Relaxed point defects in BeCd3S4 (Pmn21)

Each is one defect in a periodic cell, named by the atoms that it adds and removes. Nearby atoms may have rearranged, and its site needn't be the most stable one. Unless it was free, the lattice is the bulk crystal's, which may come from another functional.

One S vacancy (Be8Cd24S31, charge +2), relaxed in r2SCAN+rVV10:
63
Lattice="7.8754 6.8359 -6.4781 7.8754 -6.8359 -6.4781 -7.8754 6.8359 -6.4781" pbc="T T T"
S 7.869 5.593 -17.343
Cd 9.859 4.596 -16.17
Cd 5.905 4.582 -16.15
S 3.944 1.209 -14.086
S 11.757 1.238 -14.078
S 3.941 8.097 -14.087
S 7.906 0.801 -13.689
S 9.631 4.682 -13.655
S 1.77 11.481 -13.668
S 6.135 4.64 -13.648
S 1.775 4.658 -13.624
Cd 1.925 2.187 -12.98
Be 7.862 5.636 -12.976
Cd 3.992 5.84 -13.009
Be 0.051 12.455 -12.971
Cd 5.921 2.241 -12.94
Cd 9.805 2.284 -12.871
Cd 1.947 9.077 -12.916
S 7.877 -1.223 -10.861
S -0.065 5.645 -10.856
S 7.896 5.632 -10.871
S 3.926 -0.803 -10.438
S 11.812 -0.796 -10.399
S 2.16 2.121 -10.419
S -2.214 2.19 -10.436
S 5.682 2.152 -10.428
S 10.051 2.179 -10.383
S 4.004 6.056 -10.438
S -2.211 9.014 -10.391
S 2.178 9.01 -10.399
Cd 2.067 4.565 -10.324
Cd -0.055 1.023 -9.77
Cd 5.858 -2.231 -9.709
Cd 9.878 -2.232 -9.683
Cd 7.871 1.057 -9.7
Be 3.943 1.174 -9.745
Be 11.804 1.214 -9.71
Cd -2.05 4.602 -9.721
Cd 5.924 4.564 -9.747
Cd 9.874 4.608 -9.704
Cd -0.012 7.907 -9.744
Be -3.941 8.014 -9.706
Be 3.917 8.041 -9.718
S 3.965 1.264 -7.628
S 7.824 -6.052 -7.166
S 6.153 -2.153 -7.209
S -0.091 0.787 -7.24
S 7.892 0.807 -7.193
S -1.769 4.648 -7.194
S 6.234 4.576 -7.234
Cd 5.915 -4.528 -6.479
Be 7.879 -1.162 -6.497
Cd 3.979 -1.061 -6.529
Cd -3.984 5.793 -6.477
Cd -1.977 2.243 -6.39
Cd 5.954 2.199 -6.402
Cd 1.971 1.676 -6.276
Be -0.488 5.924 -6.309
Cd 4.505 6.066 -6.326
S 3.918 -0.778 -3.998
S -2.202 2.183 -3.897
S 2.156 2.182 -3.881
Cd -0.051 1.012 -3.198

One S vacancy (Be8Cd24S31, charge -2), relaxed in r2SCAN+rVV10:
63
Lattice="7.8754 6.8359 -6.4781 7.8754 -6.8359 -6.4781 -7.8754 6.8359 -6.4781" pbc="T T T"
S 7.869 5.64 -17.312
Cd 5.921 4.511 -16.16
Cd 9.881 4.596 -16.192
Be 3.985 8.041 -16.185
S 3.902 1.253 -14.078
S 3.93 8.05 -14.073
S 9.607 4.652 -13.655
S 1.757 11.472 -13.662
S 1.665 4.632 -13.608
S 6.089 4.664 -13.618
S 7.86 0.839 -13.468
Be 0.012 12.477 -12.951
Cd 5.888 2.239 -12.881
Cd 9.852 2.234 -12.904
Be 7.861 5.642 -12.936
Cd 3.88 5.797 -12.939
Cd 1.915 9.037 -12.909
Cd 1.93 2.225 -12.818
S 7.846 -1.252 -10.754
Cd -1.155 4.952 -10.794
S 7.939 5.575 -10.814
S 3.797 -0.646 -10.543
S 11.856 -0.822 -10.383
S 10.067 2.151 -10.37
S -2.197 2.295 -10.378
S 3.881 5.999 -10.416
S 2.191 9.016 -10.394
S 5.655 2.21 -10.349
S 2.112 2.439 -10.302
S -2.02 8.895 -10.325
Cd 5.68 -2.245 -9.921
Cd -0.031 1.122 -9.758
Be 3.942 8.003 -9.773
Cd 9.881 -2.271 -9.661
Cd 7.847 1.03 -9.656
Be 3.844 1.316 -9.699
Cd 5.865 4.642 -9.68
Cd 10.04 4.607 -9.712
Cd 1.546 5.048 -9.662
Be -3.849 7.97 -9.728
Cd 0.153 7.417 -9.596
S 3.918 1.235 -7.583
S 3.941 8.028 -7.629
S 5.954 -2.254 -7.426
S -1.677 4.706 -7.304
S 7.876 -6.039 -7.187
S -0.018 0.777 -7.208
S 7.827 0.699 -7.098
S 6.131 4.634 -7.144
S 1.748 4.664 -7.062
Be 7.664 -1.368 -6.606
Cd -1.927 2.345 -6.559
Cd -3.845 5.753 -6.6
Cd 1.901 2.241 -6.451
Cd 5.906 -4.61 -6.408
Cd 3.905 -1.034 -6.445
Cd 5.921 2.21 -6.376
Be -0.028 5.642 -6.381
Cd 3.931 5.784 -6.448
S -2.172 2.105 -4.018
S 4.158 -0.859 -3.924
S 2.258 2.133 -3.928
Cd 0.03 1.045 -3.253

One Cd vacancy (Be8Cd23S32, charge -2), relaxed in r2SCAN+rVV10:
63
Lattice="7.8754 6.8359 -6.4781 7.8754 -6.8359 -6.4781 -7.8754 6.8359 -6.4781" pbc="T T T"
S 7.878 5.834 -17.354
Cd 5.997 4.749 -16.212
Cd 9.759 4.747 -16.212
S 3.911 1.227 -14.092
S 11.845 1.226 -14.093
S 3.903 8.068 -14.092
S 7.878 0.794 -13.674
S 6.125 4.663 -13.661
S 9.63 4.663 -13.661
S 1.756 11.498 -13.663
S 1.744 4.617 -13.647
Cd 5.919 2.246 -12.959
Cd 9.837 2.245 -12.96
Be 0.002 5.628 -12.951
Be 7.877 5.723 -12.973
Cd 3.928 5.795 -12.988
Cd 1.95 9.087 -12.895
Be 0.003 12.493 -12.916
Cd 1.92 2.183 -12.802
S 7.878 5.609 -10.851
S 7.878 -1.244 -10.848
S 0.002 5.602 -10.838
S 3.974 -0.802 -10.428
S 11.782 -0.802 -10.429
S 5.725 2.178 -10.424
S 10.031 2.177 -10.426
S 3.901 6.045 -10.444
S -2.177 9.076 -10.373
S 2.181 9.074 -10.372
S -2.169 2.092 -10.347
S 2.174 2.093 -10.346
Be 3.937 1.225 -9.753
Be 11.818 1.225 -9.755
Cd 5.878 -2.277 -9.694
Cd 9.878 -2.277 -9.694
Cd 7.878 1.021 -9.709
Cd -1.993 4.478 -9.729
Cd 1.997 4.479 -9.727
Cd 5.862 4.613 -9.709
Cd 9.894 4.612 -9.71
Cd 0.002 7.873 -9.736
Be 3.933 8.037 -9.731
S 3.977 1.232 -7.613
S 0.001 0.743 -7.36
S 6.136 -2.219 -7.168
S 7.877 0.796 -7.17
S -1.75 4.644 -7.182
S 1.755 4.644 -7.181
S 6.124 4.662 -7.185
Cd -1.855 2.157 -6.561
Cd 1.858 2.157 -6.561
Cd 3.951 -1.042 -6.51
Be 0.003 5.628 -6.495
Cd -3.923 5.793 -6.477
Cd 3.928 5.792 -6.477
Cd 5.93 2.252 -6.416
Cd 5.962 -4.654 -6.324
S 3.979 -0.79 -3.967
S -2.197 2.164 -3.998
S 2.202 2.164 -3.998
Cd 0.002 1.057 -3.276
Be 3.948 1.202 -3.253
S 0.003 0.802 -0.771

One Cd vacancy (Be8Cd23S32, charge -1, atomic moments summing to 0.7 μB), relaxed in r2SCAN+rVV10:
63
Lattice="7.8754 6.8359 -6.4781 7.8754 -6.8359 -6.4781 -7.8754 6.8359 -6.4781" pbc="T T T"
S 7.878 5.84 -17.348
Cd 5.982 4.739 -16.197
Cd 9.774 4.738 -16.197
S 3.922 1.226 -14.092
S 11.834 1.225 -14.092
S 3.913 8.065 -14.081
S 7.878 0.792 -13.671
S 6.126 4.667 -13.657
S 9.629 4.667 -13.656
S 1.754 11.504 -13.652
S 1.744 4.623 -13.648
Cd 5.927 2.248 -12.959
Cd 9.83 2.248 -12.958
Be 0.002 5.633 -12.954
Be 7.877 5.731 -12.98
Cd 3.928 5.789 -12.984
Cd 1.948 9.086 -12.9
Be 0.002 12.504 -12.922
Cd 1.923 2.191 -12.844
S 7.878 5.609 -10.859
S 7.878 -1.244 -10.846
S 0.002 5.607 -10.839
S 3.975 -0.813 -10.43
S 11.78 -0.813 -10.43
S -2.205 2.113 -10.377
S 2.21 2.112 -10.377
S 5.71 2.183 -10.422
S 10.045 2.183 -10.422
S 3.898 6.041 -10.441
S -2.17 9.078 -10.376
S 2.175 9.078 -10.377
Cd 5.883 -2.288 -9.694
Cd 9.872 -2.288 -9.694
Cd 7.878 1.021 -9.717
Be 3.948 1.19 -9.728
Be 11.808 1.191 -9.73
Cd -1.98 4.502 -9.711
Cd 1.985 4.502 -9.71
Cd 5.868 4.62 -9.703
Cd 9.888 4.62 -9.702
Cd 0.003 7.877 -9.73
Be -3.922 8.038 -9.729
Be 3.927 8.038 -9.729
S 3.969 1.229 -7.603
S 0.002 0.743 -7.398
S 6.135 -2.214 -7.169
S 7.878 0.796 -7.18
S -1.747 4.638 -7.176
S 1.752 4.637 -7.175
S 6.127 4.668 -7.175
Cd -1.845 2.156 -6.551
Cd 1.849 2.155 -6.552
Cd 3.951 -1.047 -6.505
Be 0.003 5.629 -6.491
Cd -3.918 5.79 -6.483
Cd 3.923 5.789 -6.483
Cd 5.957 -4.646 -6.366
Cd 5.933 2.251 -6.421
S 3.982 -0.795 -3.963
S -2.197 2.154 -3.995
S 2.202 2.154 -3.996
Cd 0.002 1.053 -3.284
S 0.003 0.808 -0.77

One interstitial S atom (Be8Cd24S33, charge -2), loosely relaxed in r2SCAN+rVV10:
65
Lattice="7.8754 6.8359 -6.4781 7.8754 -6.8359 -6.4781 -7.8754 6.8359 -6.4781" pbc="T T T"
S 7.771 5.551 -17.422
Cd 5.822 4.493 -16.254
Cd 9.771 4.727 -16.163
S 3.924 8.067 -14.095
S 11.801 1.412 -13.952
S 1.538 4.693 -13.841
S 6.305 4.695 -13.835
S 7.797 0.837 -13.683
S 1.729 11.488 -13.656
S 9.656 4.716 -13.638
Be 7.902 5.67 -12.977
Cd 3.924 5.843 -12.957
Cd 9.701 2.289 -12.909
Cd 2.008 2.322 -12.837
Cd 5.84 2.324 -12.837
Cd 1.982 9.094 -12.843
S 3.92 3.713 -11.759
S 7.952 -1.277 -10.946
S 0.044 5.561 -10.857
S 7.806 5.564 -10.856
S 3.924 -0.854 -10.455
S 11.801 -0.82 -10.504
S -2.203 8.92 -10.496
S -2.216 2.162 -10.403
S 10.063 2.161 -10.403
S 3.926 6.424 -10.282
S 2.138 9.151 -10.326
S 1.973 1.873 -10.216
S 5.87 1.88 -10.222
Cd 2.176 4.501 -9.921
Cd 5.673 4.504 -9.921
Cd 9.899 -2.342 -9.782
Be 11.799 1.163 -9.751
Cd 5.955 -2.108 -9.686
Be 3.92 1.11 -9.697
Cd -1.944 4.577 -9.691
Cd 9.793 4.577 -9.692
Cd 0.012 7.836 -9.736
Cd -0.192 0.858 -9.598
Cd 8.035 0.863 -9.597
Be 3.928 8.274 -9.569
S -3.95 8.014 -7.699
S 3.924 1.217 -7.581
S 1.766 4.712 -7.328
S 6.084 4.711 -7.328
S 7.927 -6.001 -7.202
S 6.066 -2.119 -7.16
S -1.755 4.653 -7.178
S -0.05 0.848 -7.078
S 7.898 0.849 -7.075
Cd 1.924 2.322 -6.551
Be 0.02 5.67 -6.561
Be 7.829 5.667 -6.56
Cd 3.926 5.87 -6.599
Be 7.821 -1.166 -6.503
Cd 5.923 2.323 -6.545
Cd -3.952 5.826 -6.515
Cd 6.026 -4.547 -6.431
Cd 3.922 -1.017 -6.444
Cd -2.007 2.259 -6.366
S 2.18 2.084 -4.024
S 3.924 -0.897 -3.937
S -2.161 2.316 -3.848
Cd -0.034 1.003 -3.256
Be 3.926 1.102 -3.293

One interstitial S atom (Be8Cd24S33, charge -1, atomic moments summing to 0.7 μB), relaxed in r2SCAN+rVV10:
65
Lattice="7.8754 6.8359 -6.4781 7.8754 -6.8359 -6.4781 -7.8754 6.8359 -6.4781" pbc="T T T"
S 7.802 5.581 -17.374
Cd 5.841 4.536 -16.177
Cd 9.808 4.69 -16.159
S 3.931 8.065 -14.098
S 11.795 1.371 -14.012
S 1.571 4.722 -13.858
S 7.81 0.828 -13.696
S 6.141 4.679 -13.694
S 1.724 11.503 -13.657
S 9.585 4.686 -13.644
Cd 1.945 2.297 -13.006
Be 7.845 5.66 -12.951
Cd 9.723 2.262 -12.919
Cd 3.825 5.83 -12.932
Cd 1.982 9.108 -12.878
Cd 5.841 2.241 -12.812
S 3.784 3.593 -11.672
S 7.939 -1.26 -10.94
S 0.027 5.578 -10.867
S 7.794 5.575 -10.844
S 11.83 -0.797 -10.49
S -2.199 8.967 -10.462
S 3.943 -0.852 -10.444
S -2.198 2.191 -10.411
S 10.096 2.187 -10.416
S 2.157 9.123 -10.361
S 2.108 1.95 -10.287
S 3.95 6.363 -10.336
S 5.914 1.911 -10.221
Cd 9.916 -2.309 -9.822
Cd 5.704 4.491 -9.85
Cd 2.108 4.603 -9.816
Cd 5.961 -2.137 -9.689
Cd -0.136 0.941 -9.666
Be 4.009 1.101 -9.679
Be 11.819 1.184 -9.741
Cd -1.971 4.608 -9.698
Cd 9.801 4.599 -9.697
Cd 0.008 7.859 -9.747
Cd 8.089 0.877 -9.602
Be 3.948 8.248 -9.637
S -3.943 7.995 -7.693
S 3.941 1.204 -7.577
S 1.769 4.692 -7.274
S 6.088 4.697 -7.283
S 7.872 -6.01 -7.202
S 6.069 -2.12 -7.169
S -1.754 4.655 -7.188
S -0.03 0.821 -7.146
S 7.896 0.851 -7.089
Be 0.009 5.669 -6.556
Cd 3.938 5.866 -6.567
Be 7.823 -1.152 -6.505
Cd 3.885 -1.052 -6.475
Cd 1.936 2.284 -6.525
Cd 5.926 2.305 -6.506
Be 7.832 5.658 -6.53
Cd -3.951 5.799 -6.502
Cd 5.969 -4.538 -6.445
Cd -1.977 2.25 -6.416
S 3.916 -0.87 -3.967
S 2.177 2.098 -4
S -2.156 2.299 -3.896
Cd -0.04 1.013 -3.26
Be 3.935 1.121 -3.296

One interstitial Cd atom (Be8Cd25S32, charge +2), relaxed in r2SCAN+rVV10:
65
Lattice="7.8754 6.8359 -6.4781 7.8754 -6.8359 -6.4781 -7.8754 6.8359 -6.4781" pbc="T T T"
S 7.82 5.568 -17.29
Cd 9.847 4.478 -16.051
Cd 5.749 4.555 -16.097
S 11.805 1.255 -14.09
S 3.931 8.127 -14.097
S 3.877 1.199 -14.028
S 1.747 4.9 -13.763
S 7.852 0.799 -13.692
S 9.624 4.642 -13.584
S 6.115 4.658 -13.62
S 1.771 11.539 -13.623
Cd 1.941 2.592 -13.111
Cd 3.979 5.886 -12.955
Cd 5.928 2.234 -12.925
Cd 9.798 2.204 -12.903
Be 7.874 5.629 -12.928
Cd 1.927 9.074 -12.926
Cd 1.933 -0.002 -11.885
S 7.821 -1.185 -10.891
S -0.005 5.628 -10.895
S 7.864 5.597 -10.822
S 3.928 -0.832 -10.465
S 11.825 -0.765 -10.454
S 2.119 2.176 -10.454
S -2.234 2.188 -10.445
S 5.646 2.168 -10.421
S 10.027 2.176 -10.389
S 3.924 6.032 -10.437
S -2.218 9.006 -10.381
S 2.179 8.982 -10.422
Cd 9.847 -2.173 -9.811
Cd -1.993 4.602 -9.786
Cd 5.945 -2.302 -9.685
Cd 7.837 1.056 -9.714
Be 3.934 1.207 -9.707
Be 11.78 1.21 -9.722
Cd 5.854 4.584 -9.726
Cd 9.87 4.593 -9.711
Cd 1.956 4.679 -9.68
Cd -0.022 7.872 -9.732
Be 3.923 8.008 -9.71
Cd -0.161 1.063 -9.601
S 3.897 1.218 -7.622
S -1.572 4.53 -7.28
S 7.89 -6.019 -7.162
S 6.112 -2.14 -7.187
S 7.826 0.878 -7.194
S 6.062 4.633 -7.204
S 1.79 4.659 -7.176
S 0.018 0.779 -7.137
Cd -3.617 5.666 -6.65
Cd 5.904 -4.558 -6.468
Be 7.833 -1.097 -6.512
Cd 3.924 -1.025 -6.464
Be 7.741 5.576 -6.536
Be 0.049 5.659 -6.514
Cd 3.936 5.842 -6.495
Cd -1.945 2.174 -6.408
Cd 5.862 2.233 -6.426
Cd 1.946 2.251 -6.425
S 3.923 -0.785 -3.93
S -2.19 2.145 -3.908
S 2.177 2.204 -3.896
Cd 0.015 1.026 -3.267
Be 3.91 1.191 -3.221

One interstitial Be atom (Be9Cd24S32, charge +2), relaxed in r2SCAN+rVV10:
65
Lattice="7.8754 6.8359 -6.4781 7.8754 -6.8359 -6.4781 -7.8754 6.8359 -6.4781" pbc="T T T"
S 8.124 5.769 -17.328
Cd 5.878 4.602 -16.168
Cd 9.878 4.274 -16.025
S 3.956 1.259 -14.105
S 3.96 8.045 -14.128
S 1.764 4.712 -13.701
S 6.163 4.67 -13.683
S 1.781 11.5 -13.693
S 9.655 4.648 -13.596
Cd 1.925 2.312 -13.084
Cd 5.965 2.249 -12.963
Be 7.885 5.641 -12.957
Cd 3.966 5.797 -12.988
Cd 1.95 9.064 -13.029
Cd 9.812 2.191 -12.911
S 7.841 -1.214 -10.884
S -0.018 5.545 -10.901
S 7.881 5.6 -10.859
Be 1.983 0.02 -10.722
S 3.822 -0.797 -10.496
S 11.87 -0.792 -10.478
S 2.09 2.03 -10.47
S -2.316 2.25 -10.513
S 3.973 5.96 -10.456
S 2.172 8.868 -10.507
S 5.673 2.191 -10.448
S 10.016 2.154 -10.408
S -2.156 9.052 -10.445
Cd 9.881 -2.186 -9.751
Be 11.768 1.187 -9.751
Cd 9.893 4.594 -9.752
Cd -0.045 7.806 -9.758
Cd 5.967 -2.339 -9.702
Cd 7.837 1.032 -9.725
Be 3.996 1.232 -9.707
Cd -2.032 4.637 -9.714
Cd 1.961 4.716 -9.666
Be 3.928 7.947 -9.746
Cd -0.339 1.16 -9.556
Cd 5.933 4.587 -9.649
S 3.91 8.053 -7.651
S 3.945 1.248 -7.636
S 7.877 -6.012 -7.241
S 6.11 -2.158 -7.217
S 7.866 0.799 -7.213
S -1.719 4.627 -7.206
S 1.763 4.649 -7.184
S 0 7.624 -7.235
S 0.015 0.811 -7.139
S 6.173 4.682 -7.125
Cd -3.883 5.78 -6.654
Be 7.938 5.685 -6.567
Cd 5.913 -4.593 -6.545
Be 7.876 -1.183 -6.533
Cd 3.959 -1.005 -6.487
Cd 5.951 2.247 -6.484
Be 0.003 5.652 -6.516
Cd 3.957 5.804 -6.526
Cd -1.973 2.232 -6.445
Cd 1.972 2.247 -6.445
S 3.935 -0.745 -3.975
S -2.217 2.13 -3.948
S 2.195 2.215 -3.939
Cd 0.022 1.035 -3.302
Be 3.947 1.239 -3.263

S in place of one Cd atom (Be8Cd23S33, charge +2), relaxed in r2SCAN+rVV10:
64
Lattice="7.8754 6.8359 -6.4781 7.8754 -6.8359 -6.4781 -7.8754 6.8359 -6.4781" pbc="T T T"
S 7.878 6.064 -16.884
Cd 5.753 4.596 -16.082
Cd 10 4.592 -16.079
S 3.943 1.25 -14.12
S 11.804 1.25 -14.122
S 3.917 8.014 -14.092
S 1.742 4.618 -13.661
S 6.094 4.632 -13.605
S 9.659 4.631 -13.604
S 1.747 11.505 -13.643
Be 7.876 5.497 -12.984
Cd 1.913 9.046 -12.962
Cd 1.973 2.218 -12.91
Cd 5.945 2.184 -12.926
Cd 9.803 2.184 -12.926
Cd 3.882 5.777 -12.929
S 7.876 -1.24 -10.869
S -0.001 5.586 -10.866
S 7.875 5.681 -10.899
S 3.969 -0.817 -10.473
S 11.78 -0.816 -10.474
S -2.306 2.135 -10.405
S 2.303 2.134 -10.402
S 5.711 2.196 -10.41
S 10.037 2.195 -10.409
S 3.899 6.045 -10.421
S -2.15 9.066 -10.44
S 2.147 9.064 -10.44
Be 3.904 8.043 -9.751
Cd 5.909 -2.262 -9.7
Cd 9.842 -2.263 -9.7
Cd 7.874 1.011 -9.735
Be 4.017 1.151 -9.718
Be 11.732 1.153 -9.719
Cd -1.976 4.563 -9.718
Cd 1.975 4.566 -9.719
Cd 5.871 4.632 -9.739
Cd 9.88 4.632 -9.741
Cd -0.003 7.845 -9.741
S 0.002 1.001 -9.484
S 3.958 1.178 -7.613
S 0.002 0.753 -7.372
S 7.874 -5.981 -7.232
S 6.132 -2.218 -7.184
S 7.875 0.761 -7.212
S -1.744 4.663 -7.207
S 1.742 4.663 -7.208
S 6.126 4.67 -7.165
S -0.001 7.614 -7.22
Be 7.875 5.688 -6.977
Be 7.875 -1.222 -6.493
Cd 5.962 2.211 -6.483
Cd -2.052 2.301 -6.485
Cd 2.053 2.303 -6.484
Be -0.001 5.641 -6.492
Cd -3.915 5.831 -6.53
Cd 3.912 5.831 -6.53
Cd 5.899 -4.618 -6.432
Cd 3.993 -1.06 -6.448
S -2.202 2.162 -3.989
S 2.199 2.161 -3.987
S 3.976 -0.791 -3.941
Cd -0.002 1.113 -3.28
Be 3.968 1.208 -3.271

S in place of one Cd atom (Be8Cd23S33, charge +1, atomic moments summing to 0.7 μB), relaxed in r2SCAN+rVV10:
64
Lattice="7.8754 6.8359 -6.4781 7.8754 -6.8359 -6.4781 -7.8754 6.8359 -6.4781" pbc="T T T"
S 7.875 5.913 -16.826
Cd 5.751 4.597 -16.076
Cd 9.998 4.595 -16.076
S 3.922 8.028 -14.117
S 1.737 4.646 -13.689
S 6.086 4.612 -13.581
S 9.664 4.612 -13.581
S 1.748 11.511 -13.638
Cd 1.932 9.052 -12.963
Cd 1.982 2.245 -12.923
Cd 5.93 2.168 -12.917
Cd 9.819 2.168 -12.917
Be 7.876 5.476 -12.928
Cd 3.885 5.787 -12.944
S 7.875 -1.245 -10.889
S -0.001 5.612 -10.873
S 7.875 5.654 -10.843
S 3.962 -0.791 -10.474
S 11.787 -0.791 -10.475
S -2.348 2.216 -10.469
S 2.35 2.218 -10.471
S 5.752 2.183 -10.4
S 9.998 2.182 -10.401
S 3.912 6.062 -10.436
S -2.165 9.063 -10.442
S 2.163 9.062 -10.442
Be 4.001 1.207 -9.76
Be 11.75 1.208 -9.76
Be 3.918 8.047 -9.759
Cd 5.896 -2.241 -9.722
Cd 9.854 -2.241 -9.722
Cd 7.875 0.988 -9.718
Cd -1.982 4.571 -9.739
Cd 1.981 4.572 -9.739
Cd 5.848 4.613 -9.733
Cd 9.902 4.613 -9.733
Cd -0.001 7.861 -9.746
S 0.008 0.826 -9.335
S -3.935 8.075 -7.657
S 3.934 8.075 -7.657
S 3.951 1.193 -7.638
S 7.874 -5.973 -7.225
S 6.137 -2.191 -7.211
S -0.001 0.674 -7.214
S 7.874 0.783 -7.197
S -1.745 4.653 -7.216
S 1.743 4.653 -7.216
S 6.126 4.675 -7.16
S -0.001 7.613 -7.227
Be 7.875 5.7 -6.96
Be 7.875 -1.205 -6.499
Cd 3.99 -1.048 -6.465
Cd 5.942 2.216 -6.484
Cd -2.026 2.273 -6.503
Cd 2.024 2.273 -6.501
Be -0.001 5.634 -6.511
Cd -3.909 5.829 -6.522
Cd 3.907 5.829 -6.522
Cd 5.891 -4.591 -6.443
S 3.963 -0.773 -3.958
S -2.194 2.178 -3.992
S 2.192 2.178 -3.991
Cd -0.001 1.109 -3.273
Be 3.956 1.211 -3.281

S in place of one Be atom (Be7Cd24S33, charge +4), loosely relaxed in r2SCAN+rVV10:
64
Lattice="7.8754 6.8359 -6.4781 7.8754 -6.8359 -6.4781 -7.8754 6.8359 -6.4781" pbc="T T T"
S 7.875 5.617 -17.349
Cd 5.899 4.615 -16.192
Cd 9.849 4.614 -16.191
S 3.94 1.29 -14.084
S 11.81 1.291 -14.085
S 3.919 8.053 -14.099
S 7.875 0.799 -13.665
S 6.16 4.615 -13.687
S 9.59 4.615 -13.687
S 1.746 11.513 -13.667
S 1.667 4.665 -13.635
Be 7.875 5.633 -12.977
Cd 5.935 2.234 -12.896
Cd 9.814 2.235 -12.897
Cd 4.228 5.932 -12.869
Cd 2.126 9.206 -12.861
Cd 1.929 2.005 -12.845
S 7.874 -1.235 -10.882
S -0.001 5.612 -10.917
S 7.874 5.601 -10.881
S 3.917 -0.793 -10.444
S 11.832 -0.792 -10.444
S -2.173 2.148 -10.387
S 2.172 2.149 -10.387
S 5.676 2.196 -10.379
S 10.074 2.196 -10.38
S 3.932 6.051 -10.41
S -2.189 9.003 -10.394
S 2.188 9.004 -10.396
Cd 7.875 1.086 -9.99
Cd 5.833 -2.263 -9.924
Cd 9.916 -2.263 -9.923
Cd -0.001 0.984 -9.664
Be 3.95 1.175 -9.731
Be 11.8 1.175 -9.731
Cd 5.916 4.621 -9.695
Cd 9.832 4.621 -9.695
Be -3.941 8.039 -9.703
Be 3.94 8.039 -9.703
Cd -2.157 4.51 -9.649
Cd 2.154 4.511 -9.649
Cd -0.001 8.07 -9.642
S 3.954 1.218 -7.621
S 6.204 -2.171 -7.159
S 7.873 0.686 -7.187
S -0.001 0.792 -7.167
S -1.753 4.677 -7.195
S 1.752 4.677 -7.194
S 6.128 4.677 -7.189
S 7.874 -1.208 -6.502
Cd -1.925 2.253 -6.481
Cd 1.923 2.253 -6.48
Be -0.001 5.649 -6.53
Be 7.875 5.638 -6.481
Cd -3.939 5.837 -6.51
Cd 3.937 5.839 -6.51
Cd 5.947 -4.827 -6.367
Cd 3.647 -0.904 -6.391
Cd 5.746 2.372 -6.381
S 3.941 -0.785 -3.931
S -2.194 2.156 -3.945
S 2.193 2.157 -3.944
Cd 0 1.023 -3.312
S 0 0.76 -0.791

S in place of one Be atom (Be7Cd24S33, charge -2), relaxed in r2SCAN+rVV10:
64
Lattice="7.8754 6.8359 -6.4781 7.8754 -6.8359 -6.4781 -7.8754 6.8359 -6.4781" pbc="T T T"
S 7.755 5.581 -17.319
Cd 9.789 4.622 -16.186
Cd 5.695 4.614 -16.122
S 11.718 1.253 -14.078
S 3.916 8.29 -14.107
S 3.272 4.252 -13.847
S 1.116 4.382 -13.824
S 7.761 0.894 -13.657
S 6.338 4.697 -13.674
S 9.694 4.714 -13.658
S 1.663 11.503 -13.643
Cd 5.711 2.32 -13.004
Cd 1.85 2.061 -12.934
Cd 9.726 2.29 -12.946
Be 7.993 5.688 -12.95
Cd 1.788 9.062 -12.939
Cd 4.323 6.198 -12.816
S 7.761 -1.114 -10.893
S -0.024 5.673 -10.908
S 7.867 5.639 -10.836
S 3.859 -0.774 -10.451
S 5.603 2.217 -10.473
S 11.693 -0.737 -10.444
S -2.221 2.199 -10.435
S 2.118 2.203 -10.419
S 10.019 2.229 -10.435
S 3.924 6.093 -10.352
S -2.253 9.033 -10.403
S 2.143 9.044 -10.413
Cd 9.712 -2.257 -9.79
Cd -0.058 1.031 -9.76
Cd 5.819 -2.198 -9.669
Cd 7.811 1.125 -9.665
Be 3.875 1.224 -9.745
Be 11.771 1.25 -9.744
Cd -1.92 4.647 -9.741
Cd 5.858 4.604 -9.69
Cd 9.87 4.633 -9.675
Cd 1.876 4.668 -9.746
Cd -0.055 7.828 -9.717
Be 3.891 8.075 -9.697
S 3.912 1.259 -7.637
S -4.01 7.85 -7.65
S 6.067 -2.185 -7.224
S 0.005 0.834 -7.213
S 7.834 0.799 -7.223
S 6.021 4.64 -7.166
S -1.748 4.688 -7.202
S 1.702 4.717 -7.183
Cd 5.847 -4.521 -6.493
Cd 4.014 -1.029 -6.531
Cd 5.962 2.199 -6.46
Cd -1.895 2.313 -6.451
Cd 1.944 2.291 -6.503
Be 7.765 5.615 -6.478
Cd -3.974 5.665 -6.469
Be -0.052 5.739 -6.498
Cd 3.884 5.839 -6.478
S 3.929 -0.822 -4
S 2.152 2.143 -3.99
S -2.22 2.201 -3.946
Be 3.904 1.144 -3.272
Cd -0.031 1.074 -3.219
S -0.159 0.726 -0.717

S in place of one Be atom (Be7Cd24S33, charge -4), relaxed in r2SCAN+rVV10:
64
Lattice="7.8754 6.8359 -6.4781 7.8754 -6.8359 -6.4781 -7.8754 6.8359 -6.4781" pbc="T T T"
S 7.925 5.333 -17.126
Cd 5.711 4.627 -15.943
Cd 10.166 4.596 -15.887
S 3.942 8.266 -14.159
S 3.275 4.176 -14.054
S 7.824 0.995 -13.643
S 1.724 11.359 -13.614
S 6.272 4.877 -13.469
S 9.482 4.822 -13.428
Cd 1.838 2.34 -13.059
Cd 5.69 2.428 -13.062
Cd 9.939 2.351 -13.033
Cd 4.085 6.122 -12.871
Cd 1.819 8.933 -12.901
Be 7.885 5.85 -12.79
Be 0.001 12.291 -12.767
S -0.007 5.664 -10.993
S 7.917 -1.059 -10.914
S 7.874 5.932 -10.656
S 3.981 -0.681 -10.51
S 11.791 -0.71 -10.469
S -2.134 2.217 -10.491
S 2.13 2.22 -10.486
S 5.662 2.315 -10.497
S 10.087 2.294 -10.478
S 3.905 6.034 -10.385
S -2.178 9.035 -10.371
S 2.167 9.026 -10.373
Cd 0.001 0.896 -9.899
Be 3.92 1.288 -9.82
Be 11.834 1.275 -9.806
Cd 1.868 4.635 -9.76
Cd 6.041 -2.204 -9.67
Cd 7.862 1.206 -9.74
Cd -1.858 4.626 -9.729
Cd 9.826 4.697 -9.673
Cd -0.007 7.798 -9.697
Be -3.92 8.008 -9.727
Be 3.909 8.019 -9.715
Cd 9.769 -2.237 -9.599
Cd 5.932 4.697 -9.646
S 7.878 -3.197 -7.958
S 4.617 -2.593 -7.687
S 3.927 1.429 -7.691
S -3.987 7.849 -7.641
S 3.948 7.897 -7.617
S 7.872 0.665 -7.31
S 0.027 0.909 -7.286
S -1.704 4.73 -7.193
S 1.717 4.772 -7.217
S 6.138 4.521 -7.11
S 7.841 -6.297 -6.9
Cd 5.992 -4.429 -6.588
Cd -1.886 2.312 -6.492
Cd 1.907 2.37 -6.496
Cd -3.984 5.663 -6.481
Cd 3.99 5.703 -6.462
Be -0.001 5.824 -6.514
Cd 3.772 -0.72 -6.405
Cd 6.041 2.084 -6.423
S -2.265 2.17 -4.039
S 2.257 2.163 -4.042
S 3.988 -0.813 -3.928
Cd -0.009 1.403 -2.903
